Relaxed structures: P63mc MgTe(11-20) on F-43m BN(110)

1 cell of MgTe(11-20) on 6 of BN(110), with [0001] along [001]; the film is strained by −2.9% and −2.9% in the plane and +3.1% along its normal. The learned potential PET-MAD placed the film on the substrate, for up to three pairs of terminations. DFT then relaxed up to 6 Å on each side of the interface, with the rest of the substrate held and the rest of the film rigid, and the same atoms of each slab alone.

The strained slab of P63mc MgTe(11-20) alone (16 Mg and 16 Te atoms), relaxed in r2SCAN+rVV10:
32
Lattice="0 7.2211 0 -7.6592 0 0 0 0 30.24" pbc="T T F"
Te -1.02 1.286 6.688
Te -4.084 4.895 6.693
Mg -3.366 2.403 7.43
Mg -1.743 6.017 7.429
Mg -7.658 1.995 9.152
Mg -5.112 5.604 9.152
Te -5 1.172 9.283
Te -0.109 4.783 9.285
Te -1.188 1.183 11.569
Mg -3.817 2.034 11.642
Te -3.928 4.793 11.574
Mg -1.301 5.646 11.638
Te -5.063 1.164 13.95
Mg -0.021 2.02 13.95
Te -0.064 4.774 13.95
Mg -5.1 5.631 13.95
Te -1.233 1.164 16.298
Mg -3.85 2.02 16.299
Te -3.893 4.774 16.298
Mg -1.271 5.631 16.298
Te -5.063 1.164 18.647
Mg -0.021 2.02 18.647
Te -0.064 4.774 18.646
Mg -5.1 5.631 18.647
Te -1.205 1.135 20.982
Te -3.917 4.748 20.981
Mg -3.868 1.955 21.069
Mg -1.254 5.563 21.071
Mg -7.222 2.36 22.829
Mg -5.556 5.976 22.834
Te -4.862 1.259 23.55
Te -0.255 4.867 23.552
